Relaxed structures: Fm-3m KBr(100) on P212121 KAs(001)

2 cells of KBr(100) on 1 of KAs(001), with [010] along [100]; the film is strained by +1.4% and −2.2% in the plane and +0.4% along its normal. The learned potential PET-MAD placed the film on the substrate, for up to three pairs of terminations. DFT then relaxed up to 6 Å on each side of the interface, with the rest of the substrate held and the rest of the film rigid, and the same atoms of each slab alone.

The interface (16 As, 12 Br and 28 K atoms), relaxed in r2SCAN+rVV10:
56
Lattice="6.4013 0 0 0 6.6334 0 0 0 56" pbc="T T F"
K 4.195 2.47 7.527
As 1.051 2.151 8.607
K 5.985 5.923 9.003
As 2.663 0.422 9.451
As 5.836 2.9 10.322
K 2.613 4.042 10.836
As 4.288 1.169 11.199
K 1.107 0.986 12.359
K 5.315 4.332 13.206
As 2.109 4.491 14.368
K 3.821 0.719 14.722
As 0.594 6.214 15.306
As 3.795 3.736 16.06
K 0.62 2.598 16.644
As 5.31 5.459 16.997
K 2.114 5.618 18.16
K 4.287 2.302 18.981
As 1.091 2.142 20.144
K 5.781 5.914 20.498
As 2.607 0.419 21.081
As 5.807 2.897 21.836
K 2.58 4.036 22.419
As 4.292 1.174 22.773
K 1.087 1.015 23.936
K 5.278 4.121 24.861
As 2.143 4.326 26.024
K 3.809 0.66 26.224
As 0.547 6.107 26.747
As 3.753 3.641 27.818
K 0.425 2.513 28.351
As 5.387 5.438 28.534
K 2.322 6.046 29.37
Br 0.343 1.97 31.745
K 3.532 2.251 31.902
K 6.33 5.303 31.996
Br 3.18 5.501 32.298
K 0.234 2.034 35.213
Br 3.434 2.109 35.244
Br 0.13 5.352 35.289
K 3.336 5.42 35.421
Br 0.185 2.066 38.581
K 3.386 2.066 38.581
K 0.185 5.382 38.581
Br 3.386 5.382 38.581
K 0.185 2.066 41.865
Br 3.386 2.066 41.865
Br 0.185 5.382 41.865
K 3.386 5.382 41.865
Br 0.193 2.068 45.138
Br 3.394 5.385 45.138
K 3.394 2.071 45.15
K 0.194 5.387 45.15
K 0.188 2.067 48.403
Br 3.389 2.068 48.432
Br 0.188 5.385 48.432
K 3.388 5.383 48.403

The strained slab of Fm-3m KBr(100) alone (12 Br and 12 K atoms), relaxed in r2SCAN+rVV10:
24
Lattice="6.4013 0 0 0 6.6334 0 0 0 30.24" pbc="T T F"
Br 0.177 2.071 6.908
K 0.174 5.382 6.94
Br 3.372 5.396 6.922
K 3.374 2.078 6.96
K 0.173 2.053 10.186
Br 3.375 2.061 10.212
Br 0.175 5.372 10.2
K 3.372 5.381 10.204
Br 0.176 2.057 13.481
K 3.376 2.057 13.481
K 0.176 5.374 13.481
Br 3.376 5.374 13.481
K 0.176 2.057 16.766
Br 3.376 2.057 16.766
Br 0.176 5.374 16.766
K 3.376 5.374 16.766
Br 0.184 2.06 20.038
Br 3.385 5.377 20.038
K 3.385 2.062 20.05
K 0.184 5.379 20.05
K 0.178 2.058 23.303
Br 3.379 2.059 23.332
Br 0.179 5.376 23.332
K 3.379 5.375 23.303
